Relaxed structures: I-42d MgSiAs2(100) on Cmc21 ZrGeTe4(010)

2 cells of MgSiAs2(100) on 3 of ZrGeTe4(010), with [001] along [001]; the film is strained by +4.0% and +1.6% in the plane and −2.8% along its normal. The learned potential PET-MAD placed the film on the substrate, for up to three pairs of terminations. DFT then relaxed up to 6 Å on each side of the interface, with the rest of the substrate held and the rest of the film rigid, and the same atoms of each slab alone.

The interface (64 As, 18 Ge, 32 Mg, 32 Si, 72 Te and 18 Zr atoms), relaxed in r2SCAN+rVV10:
236
Lattice="0 11.0912 0 -11.9854 0 0 0 0 60.48" pbc="T T F"
Te -11.979 10.726 6.734
Te -7.984 10.726 6.734
Te -3.989 10.726 6.734
Te -11.983 2.08 7.971
Te -7.988 2.08 7.971
Te -3.993 2.08 7.971
Te -9.992 8.044 8.328
Te -5.997 8.044 8.328
Te -2.002 8.044 8.328
Zr -9.986 0.023 8.854
Zr -5.991 0.023 8.854
Zr -1.996 0.023 8.854
Te -9.989 4.697 9.974
Te -5.994 4.697 9.974
Te -1.999 4.697 9.974
Ge -7.992 7.691 10.089
Ge -3.997 7.691 10.089
Ge -0.002 7.691 10.089
Ge -9.988 2.131 10.773
Ge -5.993 2.131 10.773
Ge -1.998 2.131 10.773
Te -11.983 10.258 10.892
Te -7.987 10.258 10.892
Te -3.992 10.258 10.892
Zr -7.99 5.552 11.999
Zr -3.995 5.552 11.999
Zr 0 5.552 11.999
Te -7.99 2.52 12.517
Te -3.995 2.52 12.517
Te 0 2.52 12.517
Te -9.988 7.613 12.849
Te -5.993 7.613 12.849
Te -1.998 7.613 12.849
Te -9.988 5.219 14.183
Te -5.993 5.219 14.183
Te -1.998 5.219 14.183
Te -9.988 10.764 14.775
Te -5.993 10.764 14.775
Te -1.998 10.764 14.775
Te -9.988 2.068 16.109
Te -5.993 2.068 16.109
Te -1.998 2.068 16.109
Te -7.99 8.065 16.441
Te -3.995 8.065 16.441
Te 0 8.065 16.441
Zr -7.99 0.006 16.959
Zr -3.995 0.006 16.959
Zr 0 0.006 16.959
Te -7.99 4.695 18.093
Te -3.995 4.695 18.093
Te 0 4.695 18.093
Ge -9.988 7.665 18.192
Ge -5.993 7.665 18.192
Ge -1.998 7.665 18.192
Ge -7.99 2.119 18.894
Ge -3.995 2.119 18.894
Ge 0 2.119 18.894
Te -9.988 10.241 18.993
Te -5.993 10.241 18.993
Te -1.998 10.241 18.993
Zr -9.988 5.552 20.127
Zr -5.993 5.552 20.127
Zr -1.998 5.552 20.127
Te -9.988 2.52 20.645
Te -5.993 2.52 20.645
Te -1.998 2.52 20.645
Te -7.99 7.613 20.977
Te -3.995 7.613 20.977
Te 0 7.613 20.977
Te -7.99 5.219 22.31
Te -3.995 5.219 22.31
Te 0 5.219 22.31
Te -7.99 10.764 22.903
Te -3.995 10.764 22.903
Te 0 10.764 22.903
Te -7.99 2.068 24.236
Te -3.995 2.068 24.236
Te 0 2.068 24.236
Te -9.988 8.065 24.569
Te -5.993 8.065 24.569
Te -1.998 8.065 24.569
Zr -9.982 0.003 25.05
Zr -5.982 0.012 25.061
Zr -1.996 0.013 25.054
Te -6.025 4.814 26.279
Te -10.018 4.805 26.404
Ge -11.978 7.71 26.396
Ge -8.001 7.727 26.38
Ge -4.009 7.775 26.373
Te -1.964 4.929 26.474
Ge -1.991 2.241 26.785
Ge -9.904 2.139 26.895
Ge -5.915 2.163 26.866
Te -11.974 10.31 27.088
Te -8.003 10.31 27.09
Te -3.983 10.345 27.12
Zr -7.972 5.552 28.422
Zr -4.149 5.66 28.355
Te -0.017 2.403 28.517
Te -7.847 2.465 28.626
Te -3.924 2.649 28.577
Zr -11.937 5.48 28.617
Te -6.061 7.773 28.994
Te -10.028 7.519 29.762
Te -2.172 7.502 29.762
Te -9.833 4.333 30.363
As -1.556 10.203 30.434
Te -6.02 5.036 30.694
Te -1.529 4.178 30.88
As -6.85 10.887 30.927
As -10.291 1.694 31.149
As -4.813 1.182 31.185
Mg -5.998 8.638 31.925
Mg -11.785 8.949 31.979
Si -2.87 0.027 32.216
Mg -9.154 6.183 32.291
Mg -2.85 6.152 32.288
Si -8.45 0.656 32.442
Si -5.695 3.043 32.423
Si -11.941 2.888 32.464
As -9.904 10.09 33.502
As -1.437 1.442 33.597
As -4.163 9.725 33.603
As -10.7 4.566 33.707
As -4.384 4.564 33.747
As -7.304 7.257 33.797
As -1.188 7.426 33.847
As -7.277 2.074 33.861
Mg -11.699 0.181 35.102
Mg -5.762 0.272 35.057
Si -5.804 5.87 35.111
Si -2.792 8.604 35.135
Si -8.78 8.674 35.06
Mg -2.772 3.077 35.154
Mg -8.99 3.353 35.228
Si -11.851 5.962 35.16
As -10.282 7.315 36.339
As -4.324 7.259 36.367
As -7.099 4.506 36.556
As -1.106 4.506 36.556
As -7.548 10.056 36.556
As -1.555 10.056 36.556
As -10.319 1.736 36.752
As -4.326 1.736 36.752
Si -8.82 0.357 37.992
Si -2.828 0.357 37.992
Si -11.819 3.113 37.993
Si -5.826 3.113 37.993
Mg -8.82 5.882 37.991
Mg -2.827 5.882 37.991
Mg -11.819 8.68 37.989
Mg -5.826 8.68 37.989
As -7.324 1.736 39.23
As -1.331 1.736 39.23
As -10.544 4.51 39.422
As -4.551 4.51 39.422
As -10.095 10.052 39.423
As -4.102 10.052 39.423
As -7.322 7.282 39.619
As -1.33 7.282 39.619
Mg -11.816 0.336 40.857
Mg -5.823 0.336 40.857
Mg -8.822 3.135 40.856
Mg -2.83 3.135 40.856
Si -11.817 5.903 40.858
Si -5.824 5.903 40.858
Si -8.822 8.659 40.86
Si -2.83 8.659 40.86
As -10.32 7.281 42.097
As -4.327 7.281 42.097
As -7.099 4.506 42.29
As -1.106 4.506 42.29
As -7.548 10.056 42.289
As -1.555 10.056 42.289
As -10.319 1.736 42.486
As -4.326 1.736 42.486
Si -8.82 0.357 43.725
Si -2.828 0.357 43.725
Si -11.819 3.113 43.726
Si -5.826 3.113 43.726
Mg -8.82 5.882 43.724
Mg -2.827 5.882 43.724
Mg -11.819 8.68 43.723
Mg -5.826 8.68 43.723
As -7.324 1.736 44.963
As -1.331 1.736 44.963
As -10.544 4.51 45.156
As -4.551 4.51 45.156
As -10.095 10.052 45.156
As -4.102 10.052 45.156
As -7.322 7.282 45.352
As -1.33 7.282 45.352
Mg -11.816 0.336 46.591
Mg -5.823 0.336 46.591
Mg -8.822 3.135 46.589
Mg -2.83 3.135 46.589
Si -11.817 5.903 46.592
Si -5.824 5.903 46.592
Si -8.822 8.659 46.593
Si -2.83 8.659 46.593
As -10.32 7.281 47.83
As -4.327 7.281 47.83
As -7.099 4.506 48.023
As -1.106 4.506 48.023
As -7.548 10.056 48.022
As -1.555 10.056 48.022
As -10.319 1.736 48.219
As -4.326 1.736 48.219
Mg -11.615 8.861 49.291
Mg -5.623 8.861 49.291
Si -8.856 0.368 49.493
Si -2.864 0.368 49.493
Si -11.818 3.084 49.477
Si -5.825 3.084 49.477
Mg -8.867 5.856 49.475
Mg -2.874 5.856 49.475
As -7.084 7.379 50.709
As -1.091 7.379 50.709
As -7.321 1.688 50.782
As -1.328 1.688 50.782
As -10.64 4.433 51.014
As -4.647 4.433 51.014
As -10.011 10.054 51.028
As -4.018 10.054 51.028
Mg -6.466 10.522 51.942
Mg -0.473 10.522 51.942
Mg -8.447 3.67 52.123
Mg -2.455 3.67 52.123
Si -8.394 8.687 52.214
Si -2.401 8.687 52.214
Si -11.805 6.133 52.27
Si -5.812 6.133 52.27
As -9.616 7.097 53.561
As -3.623 7.097 53.561
As -7.645 5.487 53.8
As -1.653 5.487 53.8

The strained slab of I-42d MgSiAs2(100) alone (64 As, 32 Mg and 32 Si atoms), relaxed in r2SCAN+rVV10:
128
Lattice="0 11.0912 0 -11.9854 0 0 0 0 38.4" pbc="T T F"
As -2.067 10.114 7.434
As -6.806 10.832 7.88
As -5.007 1.433 8.197
As -10.177 1.745 8.211
Mg -0.022 11.043 8.682
Si -3.048 0.269 9.143
Mg -2.561 8.339 9.122
Si -8.504 0.532 9.341
Mg -6.277 9.07 9.681
Si -5.714 2.764 9.99
Si -11.249 2.48 10.214
Mg -10.439 7.452 10.168
As -1.527 1.612 10.459
As -10.601 4.817 10.477
As -4.528 4.659 10.566
As -9.9 10.015 10.575
As -4.082 9.903 10.786
As -7.489 7.17 10.918
As -7.532 1.882 11.009
As -1.188 7.349 11.023
Mg -11.763 0.418 12.112
Mg -2.811 3.196 12.127
Si -11.777 5.855 12.218
Si -5.833 5.889 12.162
Mg -5.764 0.339 12.281
Mg -9.098 3.503 12.258
Si -2.752 8.63 12.299
Si -8.765 8.666 12.257
As -4.331 7.266 13.444
As -10.321 7.305 13.482
As -7.071 4.54 13.665
As -1.078 4.54 13.665
As -7.52 10.09 13.665
As -1.527 10.09 13.665
As -10.291 1.77 13.861
As -4.298 1.77 13.861
Si -8.792 0.391 15.101
Si -2.8 0.391 15.101
Si -11.791 3.147 15.102
Si -5.798 3.147 15.102
Mg -8.791 5.916 15.1
Mg -2.799 5.916 15.1
Mg -11.791 8.714 15.098
Mg -5.798 8.714 15.098
As -7.296 1.77 16.339
As -1.303 1.77 16.339
As -10.516 4.544 16.531
As -4.523 4.544 16.531
As -10.067 10.086 16.532
As -4.074 10.086 16.532
As -7.294 7.316 16.728
As -1.301 7.316 16.728
Mg -11.788 0.37 17.966
Mg -5.795 0.37 17.966
Mg -8.794 3.169 17.965
Mg -2.802 3.169 17.965
Si -11.789 5.936 17.967
Si -5.796 5.936 17.967
Si -8.794 8.693 17.969
Si -2.801 8.693 17.969
As -10.292 7.315 19.206
As -4.299 7.315 19.206
As -7.071 4.54 19.398
As -1.078 4.54 19.398
As -7.52 10.09 19.398
As -1.527 10.09 19.398
As -10.291 1.77 19.594
As -4.298 1.77 19.594
Si -8.792 0.391 20.834
Si -2.8 0.391 20.834
Si -11.791 3.147 20.835
Si -5.798 3.147 20.835
Mg -8.791 5.916 20.833
Mg -2.799 5.916 20.833
Mg -11.791 8.714 20.831
Mg -5.798 8.714 20.831
As -7.296 1.77 22.072
As -1.303 1.77 22.072
As -10.516 4.544 22.265
As -4.523 4.544 22.265
As -10.067 10.086 22.265
As -4.074 10.086 22.265
As -7.294 7.316 22.461
As -1.301 7.316 22.461
Mg -11.788 0.37 23.699
Mg -5.795 0.37 23.699
Mg -8.794 3.169 23.698
Mg -2.802 3.169 23.698
Si -11.789 5.936 23.701
Si -5.796 5.936 23.701
Si -8.794 8.693 23.702
Si -2.801 8.693 23.702
As -10.292 7.315 24.939
As -4.299 7.315 24.939
As -7.071 4.54 25.131
As -1.078 4.54 25.131
As -7.52 10.09 25.131
As -1.527 10.09 25.131
As -10.291 1.77 25.328
As -4.298 1.77 25.328
Mg -11.587 8.895 26.4
Mg -5.595 8.895 26.4
Si -8.828 0.402 26.602
Si -2.836 0.402 26.602
Si -11.79 3.118 26.586
Si -5.797 3.118 26.586
Mg -8.839 5.89 26.584
Mg -2.846 5.89 26.584
As -7.056 7.412 27.818
As -1.063 7.412 27.818
As -7.292 1.722 27.89
As -1.3 1.722 27.89
As -10.612 4.467 28.123
As -4.619 4.467 28.123
As -9.982 10.088 28.137
As -3.99 10.088 28.137
Mg -6.438 10.555 29.051
Mg -0.445 10.555 29.051
Mg -8.419 3.703 29.232
Mg -2.427 3.703 29.232
Si -8.366 8.72 29.323
Si -2.373 8.72 29.323
Si -11.777 6.167 29.379
Si -5.784 6.167 29.379
As -9.588 7.131 30.67
As -3.595 7.131 30.67
As -7.617 5.521 30.909
As -1.625 5.521 30.909

The interface (64 As, 18 Ge, 32 Mg, 32 Si, 72 Te and 18 Zr atoms), relaxed in r2SCAN+rVV10:
236
Lattice="0 11.0912 0 -11.9854 0 0 0 0 60.48" pbc="T T F"
Te -11.979 10.726 7.198
Te -7.984 10.726 7.198
Te -3.989 10.726 7.198
Te -11.983 2.08 8.436
Te -7.988 2.08 8.436
Te -3.993 2.08 8.436
Te -9.992 8.044 8.793
Te -5.997 8.044 8.793
Te -2.002 8.044 8.793
Zr -9.986 0.023 9.319
Zr -5.991 0.023 9.319
Zr -1.996 0.023 9.319
Te -9.989 4.697 10.438
Te -5.994 4.697 10.438
Te -1.999 4.697 10.438
Ge -7.992 7.691 10.554
Ge -3.997 7.691 10.554
Ge -0.002 7.691 10.554
Ge -9.988 2.131 11.238
Ge -5.993 2.131 11.238
Ge -1.998 2.131 11.238
Te -11.983 10.258 11.357
Te -7.987 10.258 11.357
Te -3.992 10.258 11.357
Zr -7.99 5.552 12.464
Zr -3.995 5.552 12.464
Zr 0 5.552 12.464
Te -7.99 2.52 12.982
Te -3.995 2.52 12.982
Te 0 2.52 12.982
Te -9.988 7.613 13.314
Te -5.993 7.613 13.314
Te -1.998 7.613 13.314
Te -9.988 5.219 14.647
Te -5.993 5.219 14.647
Te -1.998 5.219 14.647
Te -9.988 10.764 15.24
Te -5.993 10.764 15.24
Te -1.998 10.764 15.24
Te -9.988 2.068 16.573
Te -5.993 2.068 16.573
Te -1.998 2.068 16.573
Te -7.99 8.065 16.906
Te -3.995 8.065 16.906
Te 0 8.065 16.906
Zr -7.99 0.006 17.424
Zr -3.995 0.006 17.424
Zr 0 0.006 17.424
Te -7.99 4.695 18.557
Te -3.995 4.695 18.557
Te 0 4.695 18.557
Ge -9.988 7.665 18.656
Ge -5.993 7.665 18.656
Ge -1.998 7.665 18.656
Ge -7.99 2.119 19.359
Ge -3.995 2.119 19.359
Ge 0 2.119 19.359
Te -9.988 10.241 19.458
Te -5.993 10.241 19.458
Te -1.998 10.241 19.458
Zr -9.988 5.552 20.591
Zr -5.993 5.552 20.591
Zr -1.998 5.552 20.591
Te -9.988 2.52 21.11
Te -5.993 2.52 21.11
Te -1.998 2.52 21.11
Te -7.99 7.613 21.442
Te -3.995 7.613 21.442
Te 0 7.613 21.442
Te -7.99 5.219 22.775
Te -3.995 5.219 22.775
Te 0 5.219 22.775
Te -7.99 10.764 23.368
Te -3.995 10.764 23.368
Te 0 10.764 23.368
Te -7.99 2.068 24.701
Te -3.995 2.068 24.701
Te 0 2.068 24.701
Te -9.988 8.065 25.033
Te -5.993 8.065 25.033
Te -1.998 8.065 25.033
Zr -9.989 11.084 25.532
Zr -5.981 11.08 25.529
Zr -2.009 11.06 25.536
Te -10.005 4.724 26.749
Te -5.959 4.74 26.759
Ge -11.982 7.651 26.823
Ge -7.989 7.694 26.782
Ge -3.996 7.663 26.824
Te -1.985 4.676 26.907
Ge -9.974 2.118 27.446
Ge -6.071 2.132 27.408
Ge -1.886 2.042 27.459
Te -11.983 10.255 27.543
Te -7.985 10.28 27.539
Te -3.998 10.251 27.559
Zr -8.001 5.546 28.801
Zr -11.907 5.565 28.868
Zr -4.048 5.574 28.862
Te -7.995 2.468 29.206
Te -4.021 2.513 29.228
Te -9.972 7.723 29.233
Te -11.936 2.489 29.308
Te -6.035 7.694 29.343
Te -1.953 7.677 29.375
Te -9.847 5.096 31.025
Si -10.37 1.02 31.136
Te -6.077 4.686 31.058
Te -2.244 5.11 31.371
Mg -4.317 7.691 31.54
Mg -11.474 8.514 31.545
Si -4.917 2.302 31.77
As -6.197 0.445 32.387
As -0.114 11.018 32.404
As -9.911 2.913 32.522
As -9.168 9.018 32.831
As -0.556 6.521 32.92
As -3.131 3.142 32.992
As -3.097 9.368 32.992
As -6.032 6.481 33.112
Mg -7.869 1.899 33.929
Mg -1.543 1.386 34.096
Si -7.903 7.542 34.143
Si -10.741 10.173 34.143
Si -4.928 10.361 34.093
Mg -10.972 4.669 34.162
Si -1.958 7.756 34.312
Mg -4.743 4.662 34.453
As -6.338 8.883 35.368
As -9.571 0.611 35.543
As -9.153 6.054 35.526
As -0.282 8.937 35.492
As -3.636 0.594 35.566
As -3.107 6.194 35.682
As -0.444 3.233 35.765
As -6.442 3.252 35.777
Si -10.867 1.952 37.028
Si -4.874 1.952 37.028
Si -7.872 4.708 37.03
Si -1.88 4.708 37.03
Mg -10.866 7.477 37.027
Mg -4.873 7.477 37.027
Mg -7.873 10.275 37.026
Mg -1.88 10.275 37.026
As -9.37 3.331 38.267
As -3.378 3.331 38.267
As -6.149 0.556 38.459
As -0.156 0.556 38.459
As -6.598 6.105 38.459
As -0.605 6.105 38.459
As -9.369 8.877 38.655
As -3.376 8.877 38.655
Mg -7.87 1.931 39.894
Mg -1.877 1.931 39.894
Mg -10.869 4.73 39.892
Mg -4.876 4.73 39.892
Si -7.87 7.497 39.895
Si -1.878 7.497 39.895
Si -10.869 10.254 39.896
Si -4.876 10.254 39.896
As -6.374 8.876 41.133
As -0.381 8.876 41.133
As -9.594 0.56 41.325
As -3.602 0.56 41.325
As -9.145 6.101 41.326
As -3.153 6.101 41.326
As -6.372 3.331 41.522
As -0.38 3.331 41.522
Si -10.867 1.952 42.761
Si -4.874 1.952 42.761
Si -7.872 4.708 42.763
Si -1.88 4.708 42.763
Mg -10.866 7.477 42.76
Mg -4.873 7.477 42.76
Mg -7.873 10.275 42.759
Mg -1.88 10.275 42.759
As -9.37 3.331 44
As -3.378 3.331 44
As -6.149 0.556 44.192
As -0.156 0.556 44.192
As -6.598 6.105 44.192
As -0.605 6.105 44.192
As -9.369 8.877 44.388
As -3.376 8.877 44.388
Mg -7.87 1.931 45.627
Mg -1.877 1.931 45.627
Mg -10.869 4.73 45.626
Mg -4.876 4.73 45.626
Si -7.87 7.497 45.628
Si -1.878 7.497 45.628
Si -10.869 10.254 45.629
Si -4.876 10.254 45.629
As -6.374 8.876 46.866
As -0.381 8.876 46.866
As -9.594 0.56 47.059
As -3.602 0.56 47.059
As -9.145 6.101 47.059
As -3.153 6.101 47.059
As -6.372 3.331 47.255
As -0.38 3.331 47.255
Si -10.867 1.952 48.495
Si -4.874 1.952 48.495
Si -7.872 4.708 48.496
Si -1.88 4.708 48.496
Mg -10.866 7.477 48.494
Mg -4.873 7.477 48.494
Mg -7.873 10.275 48.492
Mg -1.88 10.275 48.492
As -9.343 3.324 49.749
As -3.351 3.324 49.749
As -6.181 0.6 49.924
As -0.188 0.6 49.924
As -6.675 6.078 50.04
As -0.682 6.078 50.04
As -9.464 9.016 49.99
As -3.471 9.016 49.99
Si -7.912 7.779 51.212
Si -1.919 7.779 51.212
Si -10.832 10.408 51.402
Si -4.839 10.408 51.402
Mg -7.901 1.878 51.519
Mg -1.908 1.878 51.519
Mg -10.63 4.748 51.516
Mg -4.637 4.748 51.516
Si -7.38 5.105 52.303
Si -1.388 5.105 52.303
As -6.154 8.727 52.52
As -0.161 8.727 52.52
As -9.092 6.522 52.855
As -3.099 6.522 52.855
As -9.79 0.665 52.977
As -3.797 0.665 52.977
As -6.26 3.403 53.091
As -0.267 3.403 53.091
Mg -8.309 9.788 53.337
Mg -2.316 9.788 53.337

The strained slab of I-42d MgSiAs2(100) alone (64 As, 32 Mg and 32 Si atoms), relaxed in r2SCAN+rVV10:
128
Lattice="0 11.0912 0 -11.9854 0 0 0 0 34.56" pbc="T T F"
Mg -11.129 7.762 6.65
Mg -5.138 7.764 6.651
As -9.237 3.293 6.938
As -3.244 3.293 6.939
As -6.081 0.222 7.149
As -0.088 0.221 7.149
As -6.814 6 7.091
As -0.82 5.999 7.09
As -9.148 9.082 7.518
As -3.156 9.082 7.52
Si -10.367 1.607 7.725
Si -4.374 1.607 7.725
Mg -10.882 4.788 8.546
Mg -4.889 4.788 8.546
Mg -7.633 1.955 8.553
Mg -1.64 1.955 8.553
Si -7.813 7.401 8.656
Si -1.82 7.4 8.655
Si -10.935 10.028 8.786
Si -4.942 10.029 8.787
As -9.674 0.589 10.004
As -3.68 0.589 10.005
As -9.161 6.09 10.113
As -3.168 6.09 10.113
As -6.448 8.782 10.051
As -0.456 8.781 10.051
As -6.337 3.369 10.311
As -0.344 3.368 10.311
Si -10.855 1.981 11.552
Si -4.862 1.981 11.552
Si -7.861 4.737 11.554
Si -1.868 4.737 11.554
Mg -10.854 7.506 11.551
Mg -4.862 7.506 11.551
Mg -7.861 10.304 11.55
Mg -1.868 10.304 11.55
As -9.358 3.36 12.791
As -3.366 3.36 12.791
As -6.137 0.585 12.983
As -0.144 0.585 12.983
As -6.586 6.134 12.983
As -0.593 6.134 12.983
As -9.357 8.906 13.18
As -3.364 8.906 13.18
Mg -7.858 1.96 14.418
Mg -1.865 1.96 14.418
Mg -10.857 4.759 14.417
Mg -4.864 4.759 14.417
Si -7.859 7.527 14.419
Si -1.866 7.527 14.419
Si -10.857 10.283 14.42
Si -4.864 10.283 14.42
As -6.362 8.905 15.657
As -0.369 8.905 15.657
As -9.582 0.589 15.85
As -3.59 0.589 15.85
As -9.133 6.13 15.85
As -3.141 6.13 15.85
As -6.361 3.36 16.046
As -0.368 3.36 16.046
Si -10.855 1.981 17.286
Si -4.862 1.981 17.286
Si -7.861 4.737 17.287
Si -1.868 4.737 17.287
Mg -10.854 7.506 17.285
Mg -4.862 7.506 17.285
Mg -7.861 10.304 17.283
Mg -1.868 10.304 17.283
As -9.358 3.36 18.524
As -3.366 3.36 18.524
As -6.137 0.585 18.717
As -0.144 0.585 18.717
As -6.586 6.134 18.716
As -0.593 6.134 18.716
As -9.357 8.906 18.913
As -3.364 8.906 18.913
Mg -10.857 4.759 20.15
Mg -4.864 4.759 20.15
Mg -7.858 1.96 20.151
Mg -1.865 1.96 20.151
Si -7.859 7.527 20.152
Si -1.866 7.527 20.152
Si -10.857 10.283 20.154
Si -4.864 10.283 20.154
As -6.362 8.905 21.39
As -0.369 8.905 21.39
As -9.582 0.589 21.583
As -3.59 0.589 21.583
As -9.133 6.13 21.583
As -3.141 6.13 21.583
As -6.361 3.36 21.779
As -0.368 3.36 21.779
Si -10.855 1.981 23.019
Si -4.862 1.981 23.019
Si -7.861 4.737 23.02
Si -1.868 4.737 23.02
Mg -10.854 7.506 23.018
Mg -4.862 7.506 23.018
Mg -7.861 10.304 23.016
Mg -1.868 10.304 23.016
As -9.332 3.353 24.273
As -3.339 3.353 24.273
As -6.169 0.629 24.448
As -0.176 0.629 24.448
As -9.452 9.045 24.514
As -3.459 9.045 24.514
As -6.663 6.107 24.564
As -0.67 6.107 24.564
Si -7.9 7.808 25.736
Si -1.908 7.808 25.736
Si -10.82 10.437 25.927
Si -4.827 10.437 25.927
Mg -7.889 1.907 26.043
Mg -1.896 1.907 26.043
Mg -10.618 4.777 26.041
Mg -4.625 4.777 26.041
Si -7.369 5.134 26.827
Si -1.376 5.134 26.827
As -6.142 8.757 27.044
As -0.149 8.757 27.044
As -9.08 6.551 27.379
As -3.087 6.551 27.379
As -9.778 0.694 27.501
As -3.785 0.694 27.501
As -6.248 3.432 27.615
As -0.255 3.432 27.615
Mg -8.297 9.817 27.861
Mg -2.304 9.817 27.861
